Relaxed structures from a DFT study of interstitial C in AlN (P63mc)

They can include metastable forms and reference structures, such as a clean host or a free molecule. Learned potentials proposed many of the starting structures, and made any amorphous part.

A periodic cell (Al80CN80, charge +1, net moment 1 μB), relaxed in HSE06:
161
Lattice="-12.4285 0 0 6.2142 -5.3817 9.9579 -1.5536 13.4542 0" pbc="T T T"
Al -12.427 1.793 0.012
Al -6.214 1.799 0.014
Al -3.105 1.806 0.026
Al -4.657 4.484 0.002
Al -6.203 7.167 0.006
Al -3.109 7.168 0.011
Al -7.767 9.875 0.02
Al -4.658 9.865 0.014
Al -1.55 9.877 0.018
Al -12.421 12.565 0.011
Al -9.321 12.561 0.015
Al -6.211 12.564 0.017
Al -3.107 12.562 0.015
N -10.856 4.4 1.747
Al -10.879 6.275 1.83
N -9.264 7.209 1.776
N -0.063 7.233 1.752
N -10.869 -0.895 1.906
N -7.767 -0.898 1.913
N -4.657 -0.891 1.915
N -1.554 -0.893 1.914
N -9.312 1.788 1.898
N -6.213 1.798 1.912
N -3.104 1.803 1.919
N 0.003 1.799 1.911
N -7.77 4.488 1.893
N -4.656 4.483 1.905
N -1.536 4.495 1.899
N -6.21 7.17 1.903
N -3.102 7.169 1.908
N -10.873 9.861 1.893
N -7.769 9.869 1.915
N -4.659 9.866 1.911
N -1.551 9.874 1.912
Al -10.87 0.899 2.486
Al -7.763 0.897 2.492
Al -4.658 0.904 2.498
Al -1.552 0.902 2.493
Al -9.325 3.586 2.457
Al -6.215 3.592 2.489
Al -3.096 3.597 2.493
Al 0.025 3.605 2.476
Al -7.777 6.286 2.466
Al -4.657 6.277 2.486
Al -1.527 6.29 2.478
Al -9.322 8.958 2.471
Al -6.213 8.966 2.487
Al -3.104 8.967 2.489
Al 0 8.966 2.468
Al -10.874 11.656 2.489
Al -7.764 11.664 2.493
Al -4.66 11.661 2.496
Al -1.55 11.667 2.488
C 1.286 6.12 3.69
N -9.323 -1.807 4.389
N -6.21 -1.788 4.395
N -3.11 -1.796 4.398
N 0.006 -1.791 4.387
N -7.764 0.898 4.394
N -4.661 0.903 4.402
N -1.561 0.894 4.395
N 1.557 0.895 4.388
N -9.342 3.596 4.379
N -6.226 3.593 4.395
N -3.101 3.593 4.397
N 0 3.573 4.397
N -7.778 6.288 4.382
N -4.666 6.277 4.384
N -1.565 6.287 4.399
N -9.321 8.963 4.385
N -6.217 8.964 4.388
N -3.104 8.968 4.392
N -0.001 8.951 4.39
N 1.604 6.311 4.883
Al -7.772 -0.902 4.967
Al -4.658 -0.89 4.983
Al -1.552 -0.902 4.967
Al 1.558 -0.9 4.978
Al -9.315 1.781 4.969
Al -6.213 1.796 4.982
Al -3.108 1.796 4.982
Al -0.008 1.767 4.975
Al -7.778 4.491 4.977
Al -4.663 4.488 4.968
Al -1.552 4.486 4.985
Al -6.202 7.174 4.976
Al -3.134 7.178 4.981
Al -7.758 9.88 4.969
Al -4.662 9.862 4.972
Al -1.562 9.883 4.976
Al 1.554 9.862 4.99
Al 1.538 4.29 5.122
Al -9.167 7.269 5.114
Al -0.176 7.262 5.126
N -6.215 -3.594 6.867
N -3.104 -3.601 6.868
N 0.006 -3.587 6.878
N 3.109 -3.593 6.89
N -7.774 -0.902 6.86
N -4.657 -0.893 6.896
N -1.542 -0.903 6.86
N 1.558 -0.896 6.878
N -6.211 1.797 6.896
N -3.106 1.796 6.896
N 0.007 1.797 6.872
N 3.105 1.802 6.866
N -7.781 4.496 6.875
N -4.658 4.497 6.861
N -1.54 4.493 6.882
N -6.215 7.173 6.878
N -3.104 7.174 6.882
N 1.556 4.453 6.962
N -9.288 7.198 6.968
N -0.026 7.196 6.965
Al -6.227 -1.802 7.438
Al -3.086 -1.809 7.434
Al -7.781 0.886 7.438
Al -1.538 0.884 7.441
Al -6.214 3.612 7.437
Al -3.107 3.608 7.444
Al 0.006 -1.792 7.467
Al 3.107 -1.792 7.471
Al -4.658 0.9 7.474
Al 1.557 0.897 7.468
Al -0.018 3.571 7.513
Al 3.129 3.573 7.512
Al -7.746 6.276 7.515
Al -4.66 6.285 7.471
Al -1.575 6.273 7.517
Al 1.558 6.282 7.496
Al -6.213 8.969 7.467
Al -3.103 8.969 7.47
Al -0.001 8.999 7.519
Al 3.113 8.995 7.517
N -6.237 -1.813 9.326
N -3.071 -1.818 9.32
N -1.522 0.884 9.33
N 4.634 0.886 9.326
N -6.217 3.631 9.323
N -3.101 3.624 9.333
N -4.66 -4.48 9.369
N -1.543 -4.489 9.37
N 1.559 -4.473 9.401
N 4.658 -4.475 9.401
N 0.009 -1.795 9.368
N 3.109 -1.792 9.372
N -4.658 0.9 9.437
N 1.558 0.897 9.368
N -0.006 3.584 9.397
N 3.119 3.584 9.397
N -7.761 6.284 9.398
N -4.658 6.289 9.37
N -1.554 6.282 9.4
N 1.555 6.279 9.388
Al -4.651 -0.986 9.836
Al -6.286 1.845 9.84
Al -1.545 -0.901 9.943
Al 4.663 -0.897 9.948
Al -3.031 1.839 9.856
Al -4.66 4.495 9.945
Al -3.095 -3.598 9.952

A periodic cell (Al80CN80, charge +2), relaxed in HSE06:
161
Lattice="-12.4285 0 0 6.2142 -5.3817 9.9579 -1.5536 13.4542 0" pbc="T T T"
Al -4.66 4.484 0.001
Al -1.557 4.487 0.001
Al -6.205 7.182 0.002
Al -3.111 7.174 0.012
Al -7.761 9.853 0.002
Al -4.66 9.866 0.01
Al -1.565 9.854 0.002
Al -6.211 12.553 0.001
Al -3.114 12.556 0.004
N -9.321 1.17 1.594
N -10.915 -0.98 1.892
N -7.73 -0.982 1.89
N -4.658 -0.896 1.912
N -1.558 -0.89 1.913
N -6.217 1.793 1.888
N -3.108 1.807 1.891
N 0 1.795 1.888
N -4.665 4.477 1.9
N -1.552 4.482 1.901
N -10.915 4.568 1.9
N -7.73 4.566 1.9
N -9.324 7.177 1.904
N -6.183 7.201 1.904
N -3.112 7.169 1.912
N -0.029 7.2 1.891
N -7.751 9.833 1.907
N -1.578 9.84 1.905
N -10.878 9.853 1.898
N -4.654 9.875 1.917
C -9.324 2.277 1.951
Al -4.629 0.902 2.483
Al -1.588 0.906 2.484
Al -6.213 3.602 2.501
Al -3.108 3.597 2.49
Al -0.004 3.605 2.501
Al -4.655 6.27 2.49
Al -1.559 6.278 2.489
Al -10.921 6.362 2.492
Al -7.727 6.361 2.489
Al -9.323 8.97 2.49
Al -6.19 8.975 2.508
Al -3.121 8.954 2.508
Al -0.014 8.976 2.487
Al -10.877 11.624 2.493
Al -7.729 11.599 2.491
Al -1.598 11.601 2.491
Al -4.659 11.659 2.506
Al -7.508 0.695 2.571
Al 1.29 0.696 2.572
Al -9.324 4.064 2.652
N -9.323 -1.793 4.389
N -6.219 -1.788 4.386
N -3.108 -1.795 4.423
N 0.001 -1.788 4.387
N -7.774 0.897 4.38
N -4.667 0.906 4.381
N -1.549 0.907 4.381
N 1.556 0.897 4.38
N -9.325 3.638 4.444
N -6.223 3.59 4.394
N -3.107 3.588 4.388
N 0.006 3.591 4.394
N -7.772 6.285 4.385
N -4.663 6.27 4.387
N -1.548 6.275 4.386
N 1.55 6.288 4.39
N -9.326 8.971 4.386
N -6.207 8.976 4.426
N -3.116 8.971 4.426
N -0.001 8.972 4.385
Al -7.776 -0.916 5.004
Al -4.67 -0.886 4.973
Al -1.546 -0.885 4.974
Al 1.558 -0.916 5.004
Al -9.324 1.813 4.988
Al -6.206 1.809 4.999
Al -3.108 1.801 4.982
Al -0.011 1.811 5
Al -7.741 4.509 5.028
Al -4.657 4.481 4.983
Al -1.558 4.485 4.981
Al 1.521 4.513 5.03
Al -9.325 7.183 4.986
Al -6.21 7.165 4.972
Al -3.106 7.155 4.966
Al -0.008 7.183 4.985
Al -7.782 9.87 4.971
Al -4.659 9.869 5.016
Al -1.543 9.869 4.971
Al 1.551 9.861 4.98
N -6.241 -3.576 6.863
N 0.024 -3.577 6.863
N 3.105 -3.583 6.879
N -7.772 -0.892 6.886
N -4.677 -0.88 6.87
N -1.54 -0.879 6.872
N 1.555 -0.892 6.886
N -6.224 1.797 6.883
N -3.107 1.792 6.878
N 0.008 1.797 6.884
N 3.104 1.796 6.87
N -7.769 4.482 6.902
N -4.662 4.476 6.881
N -1.55 4.473 6.878
N 1.548 4.492 6.905
N -6.223 7.145 6.864
N -3.101 7.142 6.861
N -9.324 7.176 6.883
N 0 7.176 6.883
N -3.107 -3.591 7.008
Al -3.108 -1.714 7.42
Al -6.294 8.922 7.397
Al -3.029 8.919 7.395
Al -6.221 -1.787 7.469
Al 0.003 -1.789 7.469
Al 3.106 -1.794 7.477
Al -7.774 0.901 7.479
Al -4.667 0.913 7.47
Al -1.548 0.914 7.473
Al 1.556 0.899 7.481
Al -6.214 3.59 7.482
Al -3.106 3.587 7.47
Al -0.001 3.589 7.485
Al 3.101 3.588 7.482
Al -7.782 6.27 7.48
Al -4.661 6.265 7.462
Al -1.542 6.259 7.467
Al 1.551 6.285 7.485
Al 0.012 8.968 7.468
Al 3.092 8.969 7.468
N -4.709 -4.519 9.301
N -1.508 -4.52 9.3
Al -3.108 -3.624 9.323
N -3.108 -1.78 9.35
N 1.556 -4.487 9.37
N 4.656 -4.486 9.37
N -6.21 -1.793 9.372
N -0.008 -1.796 9.372
N 3.106 -1.792 9.371
N -4.663 0.905 9.366
N -1.552 0.906 9.371
N 1.554 0.894 9.375
N 4.656 0.897 9.372
N -6.218 3.591 9.374
N -3.106 3.59 9.371
N 0.005 3.587 9.376
N 3.099 3.58 9.376
N -7.782 6.269 9.375
N -4.663 6.279 9.367
N -1.543 6.264 9.368
N 1.553 6.279 9.381
Al -6.224 -3.588 9.932
Al 0.007 -3.59 9.932
Al 3.106 -3.584 9.948
Al -6.228 7.149 9.938
Al -3.095 7.147 9.934
Al -4.67 -0.879 9.951
Al -1.546 -0.88 9.951
Al -6.223 1.8 9.953
Al -3.109 1.8 9.955
Al -4.662 4.478 9.955

A periodic cell (Al80CN80, charge +1, net moment 1 μB), relaxed in HSE06:
161
Lattice="-12.4285 0 0 6.2142 -5.3817 9.9579 -1.5536 13.4542 0" pbc="T T T"
Al -10.869 4.477 0.006
Al -4.663 4.483 0.004
Al -1.553 4.482 0
Al -12.43 7.174 -0.001
Al -9.321 7.177 0
Al -6.211 7.178 0
Al -3.108 7.17 0.005
Al -10.877 9.87 0.003
Al -7.772 9.864 -0.001
Al -4.665 9.864 0.001
Al -1.566 9.853 -0.001
Al -6.221 12.557 0
N -9.746 1.537 1.446
N -10.919 -0.963 1.883
N -7.753 -0.903 1.91
N -4.661 -0.897 1.908
N -1.564 -0.9 1.904
N -6.142 1.798 1.894
N -3.103 1.804 1.891
N -0.064 1.789 1.884
N -10.87 4.508 1.916
N -4.654 4.485 1.903
N -1.544 4.484 1.901
N -7.721 4.558 1.893
N -9.323 7.18 1.903
N -6.191 7.198 1.9
N -3.106 7.168 1.903
N -0.009 7.185 1.897
N -1.572 9.84 1.9
N -10.877 9.873 1.902
N -7.765 9.853 1.902
N -4.659 9.868 1.905
C -8.924 2.031 2.217
Al 1.312 0.751 2.515
Al -4.608 0.898 2.491
Al -1.596 0.893 2.489
Al -6.2 3.597 2.5
Al -3.1 3.594 2.488
Al 0.001 3.587 2.494
Al -10.897 6.316 2.492
Al -7.738 6.341 2.485
Al -4.653 6.275 2.485
Al -1.553 6.278 2.488
Al -9.329 8.973 2.486
Al -6.203 8.977 2.493
Al -3.118 8.954 2.494
Al -0.006 8.973 2.484
Al -7.753 11.629 2.485
Al -1.591 11.611 2.485
Al -10.88 11.66 2.494
Al -4.664 11.653 2.494
Al -7.483 0.775 2.647
Al -9.279 3.908 2.645
N -9.319 -1.789 4.393
N -6.215 -1.792 4.381
N -3.107 -1.794 4.401
N 0.002 -1.79 4.383
N -4.65 0.902 4.392
N -1.546 0.901 4.388
N 1.569 0.904 4.358
N -6.216 3.586 4.401
N -3.103 3.586 4.39
N 0.006 3.59 4.394
N -7.772 6.282 4.382
N -4.658 6.271 4.381
N -1.551 6.276 4.387
N 1.547 6.286 4.392
N -9.332 8.969 4.381
N -6.214 8.971 4.401
N -3.113 8.969 4.401
N -0.004 8.972 4.383
N -7.719 0.872 4.486
N -9.321 3.642 4.483
Al -7.763 -0.929 5.028
Al -4.665 -0.894 4.974
Al -1.548 -0.893 4.973
Al 1.559 -0.905 4.988
Al -9.301 1.806 4.991
Al -6.177 1.809 5.036
Al -3.097 1.798 4.989
Al 0.001 1.805 4.989
Al -7.739 4.508 5.032
Al -4.653 4.484 4.982
Al -1.554 4.486 4.981
Al 1.528 4.51 5.026
Al -9.326 7.179 4.979
Al -6.21 7.163 4.958
Al -3.107 7.165 4.969
Al -0.008 7.182 4.981
Al -7.783 9.867 4.957
Al -4.662 9.867 4.986
Al -1.552 9.868 4.97
Al 1.546 9.864 4.975
N -6.249 -3.578 6.842
N -6.223 7.14 6.843
N -3.119 -3.593 6.916
N 0.005 -3.582 6.866
N 3.095 -3.586 6.874
N -7.77 -0.908 6.909
N -4.673 -0.889 6.87
N -1.545 -0.888 6.868
N 1.553 -0.893 6.879
N -6.203 1.8 6.916
N -3.104 1.792 6.885
N 0.008 1.795 6.88
N 3.106 1.791 6.881
N -7.762 4.481 6.91
N -4.658 4.481 6.882
N -1.554 4.481 6.882
N 1.543 4.491 6.908
N -9.328 7.173 6.877
N -3.108 7.161 6.866
N -0.007 7.176 6.88
Al -3.109 -1.757 7.424
Al -6.28 8.932 7.365
Al -3.079 8.948 7.421
Al -6.214 -1.8 7.474
Al 0 -1.792 7.466
Al 3.1 -1.799 7.479
Al -7.766 0.895 7.476
Al -4.654 0.897 7.486
Al -1.548 0.903 7.469
Al 1.556 0.897 7.479
Al -6.207 3.593 7.494
Al -3.107 3.587 7.473
Al -0.005 3.588 7.481
Al 3.102 3.587 7.475
Al -7.78 6.274 7.474
Al -4.663 6.275 7.461
Al -1.555 6.273 7.471
Al 1.545 6.285 7.48
Al -0.003 8.968 7.464
Al 3.089 8.968 7.458
N -4.763 -4.544 9.226
N -1.552 -4.49 9.324
N -3.109 -1.786 9.328
N 1.542 -4.488 9.363
N 4.634 -4.491 9.357
N -6.207 -1.802 9.376
N -0.005 -1.796 9.37
N 3.102 -1.795 9.374
N -4.658 0.889 9.382
N -1.553 0.901 9.367
N 1.551 0.893 9.374
N 4.66 0.894 9.374
N -6.214 3.59 9.385
N -3.112 3.589 9.373
N -0.006 3.587 9.375
N 3.097 3.578 9.372
N -7.791 6.262 9.368
N -4.667 6.285 9.368
N -1.563 6.28 9.375
N 1.542 6.278 9.376
Al -3.185 -3.632 9.541
Al -6.24 -3.602 9.926
Al -0.005 -3.59 9.945
Al 3.094 -3.588 9.949
Al -1.554 -0.892 9.946
Al -6.24 7.159 9.926
Al -3.116 7.184 9.955
Al 3.093 7.173 9.955

A periodic cell (Al80CN80, net moment 2 μB), relaxed in HSE06:
161
Lattice="-12.4285 0 0 6.2142 -5.3817 9.9579 -1.5536 13.4542 0" pbc="T T T"
Al -12.421 1.801 0.023
Al -9.316 1.788 0.001
Al -6.212 1.791 0.005
Al -3.111 1.801 0.016
Al -7.767 4.479 0.001
Al -4.661 4.483 0.005
Al -1.55 4.482 0
Al -6.217 7.163 0.012
Al -3.111 7.162 0.011
Al -7.777 9.865 0.018
Al -1.546 9.866 0.022
Al -12.417 12.559 0.02
Al -9.315 12.554 0.006
N -10.863 4.462 1.836
N -9.294 7.181 1.83
N -0.087 7.227 1.767
N -10.868 -0.897 1.915
N -7.767 -0.905 1.904
N -4.66 -0.898 1.894
N -1.559 -0.891 1.892
N -9.316 1.786 1.899
N -6.214 1.792 1.904
N -3.11 1.801 1.911
N 0.009 1.805 1.921
N -7.769 4.482 1.904
N -4.66 4.481 1.906
N -1.542 4.488 1.907
N -6.216 7.169 1.903
N -3.123 7.172 1.902
N -10.876 9.853 1.905
N -7.782 9.86 1.916
N -4.668 9.87 1.891
N -1.563 9.878 1.911
Al -10.929 6.314 2.163
Al -10.869 0.897 2.497
Al -7.763 0.889 2.487
Al -4.66 0.895 2.489
Al -1.554 0.902 2.482
Al -9.324 3.583 2.483
Al -6.215 3.585 2.495
Al -3.1 3.593 2.495
Al 0.023 3.609 2.502
Al -7.773 6.28 2.484
Al -4.666 6.276 2.49
Al -1.558 6.29 2.477
Al -9.332 8.941 2.502
Al -6.217 8.967 2.482
Al -3.116 8.972 2.481
Al -0.014 8.97 2.482
Al -10.872 11.649 2.494
Al -7.764 11.656 2.487
Al -4.661 11.661 2.482
Al -1.561 11.671 2.484
C 1.253 6.48 4.032
N -9.318 -1.806 4.394
N -6.204 -1.794 4.387
N -3.112 -1.79 4.387
N -0.017 -1.763 4.386
N -7.748 0.869 4.388
N -4.658 0.899 4.391
N -1.563 0.901 4.386
N 1.557 0.887 4.398
N -9.289 3.514 4.383
N -6.214 3.584 4.397
N -3.097 3.591 4.395
N 0.018 3.579 4.412
N -7.708 6.283 4.385
N -4.666 6.273 4.386
N -1.637 6.287 4.384
N -9.31 8.959 4.415
N -6.213 8.969 4.39
N -3.124 8.979 4.39
N -0.056 9.052 4.389
Al -7.762 -0.917 4.974
Al -4.659 -0.892 4.977
Al -1.566 -0.886 4.973
Al 1.553 -0.907 4.979
Al -9.295 1.741 4.978
Al -6.211 1.79 4.977
Al -3.108 1.799 4.976
Al -0.01 1.769 4.98
Al -7.775 4.486 4.98
Al -4.657 4.485 4.972
Al -1.544 4.496 4.984
N 1.968 6.02 5.034
Al -6.18 7.177 4.984
Al -3.153 7.186 4.985
Al -0.208 7.302 4.998
Al -7.754 9.881 4.982
Al -4.67 9.874 4.977
Al -1.596 9.918 4.982
Al 1.546 9.855 4.99
Al 1.604 4.241 5.141
Al -9.11 7.246 5.135
N -6.2 -3.579 6.882
N -3.106 -3.592 6.878
N -0.004 -3.584 6.885
N 3.113 -3.594 6.892
N -7.766 -0.914 6.87
N -4.656 -0.894 6.881
N -1.554 -0.904 6.871
N 1.554 -0.906 6.881
N -6.216 1.792 6.882
N -3.106 1.794 6.881
N -0.006 1.773 6.879
N 3.114 1.772 6.876
N -7.779 4.491 6.883
N -4.655 4.491 6.868
N -1.543 4.482 6.884
N -6.193 7.175 6.888
N -3.103 7.177 6.886
N -0.011 7.184 6.869
N 1.553 4.369 7.012
N -9.23 7.232 7.007
Al -6.212 3.6 7.444
Al 1.589 6.255 7.376
Al -6.21 -1.793 7.462
Al -3.101 -1.801 7.458
Al -0.001 -1.793 7.474
Al 3.107 -1.797 7.472
Al -7.771 0.875 7.451
Al -4.659 0.899 7.463
Al -1.554 0.882 7.459
Al 1.553 0.888 7.47
Al -0.026 3.549 7.523
Al 3.137 3.547 7.525
Al -3.106 3.596 7.455
Al -7.725 6.273 7.527
Al -4.648 6.277 7.48
Al -1.55 6.273 7.482
Al -6.21 8.969 7.477
Al -3.106 8.969 7.474
Al 0.002 8.974 7.481
Al 3.126 9.008 7.525
N 4.638 0.879 9.336
N -6.215 3.614 9.332
N -3.108 3.599 9.349
N 1.557 6.276 9.33
N -4.66 -4.485 9.378
N -1.549 -4.489 9.373
N 1.556 -4.484 9.376
N 4.664 -4.461 9.411
N -6.219 -1.799 9.356
N -3.095 -1.805 9.351
N 0.001 -1.796 9.374
N 3.106 -1.793 9.374
N -4.665 0.9 9.376
N -1.545 0.883 9.351
N 1.549 0.893 9.37
N -0.021 3.573 9.407
N 3.127 3.573 9.406
N -7.749 6.275 9.408
N -4.654 6.278 9.378
N -1.55 6.275 9.377
Al -4.655 -0.924 9.91
Al -6.26 1.82 9.87
Al -3.081 1.807 9.906
Al 1.552 4.486 9.937
Al 0.015 7.168 9.946
Al 3.103 7.175 9.939
Al -4.661 4.481 9.957

A periodic cell (Al80CN80, charge -1, net moment 1 μB), relaxed in HSE06:
161
Lattice="-12.4285 0 0 6.2142 -5.3817 9.9579 -1.5536 13.4542 0" pbc="T T T"
Al -12.421 1.796 0.005
Al -9.321 1.789 0
Al -6.216 1.796 0.005
Al -3.108 1.806 0.009
Al -7.776 4.484 0.006
Al -4.664 4.485 0.006
Al -1.551 4.485 0.001
Al -6.221 7.162 0.016
Al -3.107 7.163 0.012
Al -7.778 9.87 0.014
Al -1.542 9.868 0.012
Al -12.423 12.555 0.006
Al -9.316 12.556 0.002
N -9.273 7.21 1.798
N -0.061 7.214 1.793
N -10.869 -0.9 1.904
N -7.767 -0.898 1.9
N -4.654 -0.891 1.873
N -1.558 -0.899 1.868
N -9.324 1.791 1.897
N -6.22 1.8 1.905
N -3.108 1.806 1.907
N 0.007 1.788 1.899
N -10.88 4.497 1.893
N -7.782 4.487 1.907
N -4.666 4.483 1.906
N -1.549 4.486 1.901
N -6.216 7.167 1.91
N -3.116 7.167 1.906
N -10.873 9.857 1.903
N -7.772 9.873 1.907
N -4.663 9.867 1.872
N -1.552 9.873 1.905
Al -10.886 6.351 2.254
Al -10.874 0.89 2.491
Al -7.769 0.894 2.487
Al -4.661 0.898 2.475
Al -1.558 0.888 2.467
Al -9.335 3.587 2.502
Al -6.227 3.594 2.498
Al -3.105 3.596 2.497
Al 0.001 3.581 2.496
Al -7.788 6.292 2.488
Al -4.666 6.278 2.494
Al -1.546 6.289 2.473
Al -9.319 8.961 2.521
Al -6.213 8.973 2.474
Al -3.112 8.974 2.471
Al -0.004 8.968 2.503
Al -10.872 11.653 2.491
Al -7.756 11.666 2.478
Al -4.661 11.657 2.46
Al -1.562 11.665 2.475
N -10.848 6.866 3.978
N -9.318 -1.785 4.39
N -6.188 -1.768 4.38
N -3.116 -1.802 4.372
N -0.017 -1.775 4.38
N -7.749 0.872 4.385
N -4.66 0.912 4.381
N -1.586 0.864 4.372
N 1.551 0.873 4.393
N -9.306 3.495 4.39
N -0.051 3.472 4.378
N -6.233 3.602 4.397
N -3.103 3.604 4.395
N -7.789 6.297 4.386
N -4.663 6.283 4.388
N -1.54 6.289 4.371
N -6.206 8.971 4.383
N -3.112 8.973 4.382
N -0.04 9.045 4.404
N -9.267 9.061 4.421
Al -7.753 -0.914 4.971
Al -4.649 -0.88 4.969
Al -1.574 -0.911 4.968
Al 1.549 -0.914 4.978
Al -9.299 1.73 4.983
Al -0.037 1.716 4.977
Al -6.217 1.802 4.971
Al -3.108 1.805 4.966
Al -7.817 4.499 4.985
Al -4.667 4.493 4.97
Al -1.52 4.491 4.979
Al -6.222 7.177 4.974
Al -3.104 7.176 4.97
Al -9.301 7.26 5.049
Al -0.039 7.251 5.007
Al -7.73 9.907 4.99
Al -4.662 9.862 4.971
Al -1.58 9.898 4.985
Al 1.56 9.875 4.983
Al 1.519 4.159 5.126
C 1.581 5.99 5.084
N -6.181 -3.552 6.891
N -3.103 -3.59 6.875
N -0.013 -3.566 6.887
N 3.112 -3.575 6.89
N -7.758 -0.909 6.872
N -4.649 -0.883 6.874
N -1.565 -0.909 6.869
N 1.55 -0.904 6.882
N -6.214 1.797 6.876
N -3.105 1.8 6.872
N -0.017 1.752 6.876
N 3.119 1.754 6.88
N -7.782 4.49 6.885
N -4.66 4.492 6.864
N -1.539 4.486 6.878
N -6.193 7.176 6.876
N -3.107 7.174 6.873
N -0.06 7.238 6.914
N 1.551 4.302 7.025
N -9.213 7.272 6.964
Al 1.59 6.252 7.182
Al -6.217 3.605 7.445
Al -3.104 3.604 7.444
Al -6.198 -1.779 7.471
Al -3.109 -1.801 7.464
Al -0.009 -1.787 7.474
Al 3.109 -1.789 7.47
Al -7.763 0.876 7.456
Al -4.657 0.906 7.458
Al -1.563 0.876 7.457
Al 1.55 0.889 7.472
Al -0.032 3.536 7.526
Al 3.136 3.537 7.522
Al -7.746 6.292 7.49
Al -4.652 6.282 7.465
Al -1.549 6.285 7.478
Al -6.209 8.967 7.468
Al -3.103 8.967 7.466
Al -0.004 8.997 7.486
Al 3.133 9.019 7.501
N -1.547 0.881 9.346
N 4.649 0.883 9.344
N -6.209 3.608 9.336
N -3.109 3.608 9.335
N 1.559 6.272 9.284
N -4.657 -4.487 9.369
N -1.552 -4.485 9.37
N 1.554 -4.464 9.383
N 4.662 -4.454 9.395
N -6.21 -1.788 9.369
N -3.109 -1.798 9.364
N -0.006 -1.789 9.376
N 3.106 -1.783 9.372
N -4.66 0.904 9.364
N 1.549 0.895 9.373
N -0.03 3.565 9.409
N 3.136 3.566 9.407
N -7.75 6.274 9.385
N -4.655 6.281 9.37
N -1.557 6.276 9.375
Al -4.659 -0.9 9.947
Al -6.243 1.817 9.89
Al -3.081 1.817 9.897
Al 1.554 4.496 9.898
Al 0.029 7.165 9.905
Al 3.089 7.168 9.898
Al -4.658 4.484 9.955

A periodic cell (Al80CN80, charge -2), relaxed in HSE06:
161
Lattice="-12.4285 0 0 6.2142 -5.3817 9.9579 -1.5536 13.4542 0" pbc="T T T"
Al -12.419 1.804 0.014
Al -6.212 1.793 0
Al -3.109 1.806 0.004
Al -7.776 4.48 0.006
Al -4.661 4.485 0.008
Al -1.541 4.484 0.012
Al -6.226 7.152 0.025
Al -3.095 7.151 0.031
Al -10.873 9.861 0.001
Al -7.788 9.864 0.019
Al -1.537 9.867 0.016
Al -12.425 12.554 0.007
N -9.27 7.204 1.789
N -0.04 7.223 1.803
N -10.869 -0.899 1.906
N -7.766 -0.903 1.896
N -4.656 -0.89 1.87
N -1.559 -0.89 1.864
N -9.318 1.779 1.89
N -6.218 1.8 1.901
N -3.11 1.81 1.903
N 0.011 1.802 1.913
N -10.859 4.472 1.859
N -7.778 4.483 1.902
N -4.663 4.482 1.91
N -1.536 4.489 1.914
N -6.211 7.161 1.911
N -3.104 7.16 1.919
N -10.87 9.859 1.901
N -7.775 9.871 1.906
N -4.664 9.864 1.867
N -1.557 9.881 1.902
Al -10.87 6.325 2.383
Al -4.66 11.657 2.449
Al -10.87 0.892 2.494
Al -7.765 0.887 2.483
Al -4.66 0.899 2.472
Al -1.555 0.898 2.463
Al -9.332 3.577 2.496
Al -6.228 3.596 2.504
Al -3.097 3.602 2.499
Al 0.032 3.609 2.513
Al -7.794 6.292 2.494
Al -4.662 6.279 2.503
Al -1.517 6.295 2.508
Al -9.323 8.941 2.529
Al -6.216 8.97 2.469
Al -3.111 8.973 2.469
Al -0.005 8.974 2.503
Al -10.871 11.647 2.497
Al -7.757 11.66 2.477
Al -1.565 11.67 2.474
C 1.473 6.691 4.184
N -9.318 -1.794 4.393
N -6.181 -1.764 4.377
N -3.115 -1.789 4.366
N -0.032 -1.749 4.378
N -7.741 0.857 4.379
N -4.659 0.918 4.377
N -1.579 0.893 4.369
N 1.551 0.873 4.396
N -9.296 3.458 4.374
N -0.005 3.535 4.41
N -6.243 3.604 4.402
N -3.104 3.605 4.396
N -7.761 6.298 4.379
N -4.677 6.285 4.393
N -1.608 6.291 4.402
N -6.203 8.977 4.38
N -3.128 8.982 4.382
N -9.248 9.071 4.411
N -0.088 9.112 4.383
Al -7.753 -0.927 4.97
Al -4.65 -0.875 4.963
Al -1.578 -0.887 4.963
Al 1.549 -0.919 4.977
Al -9.289 1.713 4.982
Al -0.025 1.746 4.978
Al -6.221 1.805 4.968
Al -3.11 1.813 4.964
Al -7.854 4.517 4.992
Al -4.676 4.496 4.97
Al -1.527 4.505 4.989
Al -9.321 7.222 5.03
Al -6.229 7.18 4.974
Al -3.134 7.185 4.981
Al -0.085 7.298 4.97
Al 1.556 9.832 4.97
Al -7.729 9.907 4.987
Al -4.669 9.872 4.967
Al -1.606 9.926 4.982
Al 1.587 4.158 5.19
N 1.871 5.844 5.351
N -3.107 -3.59 6.873
N -0.018 -3.568 6.888
N 3.108 -3.577 6.887
N -6.177 -3.549 6.89
N -7.754 -0.917 6.871
N -4.648 -0.883 6.867
N -1.567 -0.912 6.863
N 1.549 -0.907 6.882
N -0.026 1.734 6.876
N 3.133 1.729 6.881
N -6.215 1.794 6.87
N -3.106 1.798 6.867
N -7.787 4.482 6.896
N -4.663 4.491 6.864
N -1.543 4.475 6.887
N -6.195 7.176 6.88
N -3.115 7.177 6.885
N -0.048 7.215 6.886
N -9.218 7.288 6.983
N 1.548 4.208 7.116
Al 1.598 6.199 7.186
Al -6.219 3.602 7.445
Al -3.111 3.601 7.447
Al -6.195 -1.782 7.47
Al -3.11 -1.803 7.458
Al -0.008 -1.789 7.473
Al 3.109 -1.795 7.465
Al -7.752 0.864 7.464
Al -4.658 0.906 7.452
Al -1.569 0.868 7.457
Al 1.552 0.888 7.474
Al -0.051 3.505 7.548
Al -7.761 6.296 7.484
Al -4.658 6.28 7.469
Al -1.543 6.282 7.465
Al -6.214 8.965 7.468
Al -3.107 8.968 7.467
Al 0 8.975 7.467
Al 3.13 9.022 7.497
Al 3.152 3.504 7.551
N -4.658 0.9 9.342
N -1.549 0.874 9.342
N -6.206 3.604 9.335
N -3.115 3.603 9.333
N 1.557 6.261 9.292
N -4.659 -4.487 9.372
N -1.552 -4.487 9.369
N 1.555 -4.472 9.374
N 4.666 -4.446 9.401
N -6.207 -1.787 9.364
N -3.103 -1.803 9.353
N -0.003 -1.791 9.374
N 3.11 -1.781 9.374
N 1.554 0.894 9.377
N 4.662 0.879 9.352
N 3.151 3.55 9.431
N -0.048 3.551 9.429
N -7.749 6.273 9.385
N -4.657 6.278 9.372
N -1.557 6.272 9.369
Al -4.652 -0.896 9.942
Al -6.225 1.812 9.911
Al -3.09 1.808 9.904
Al 1.552 4.478 9.884
Al 0.028 7.158 9.901
Al 3.089 7.169 9.887
Al -3.106 -3.593 9.956
Al -3.101 7.17 9.956
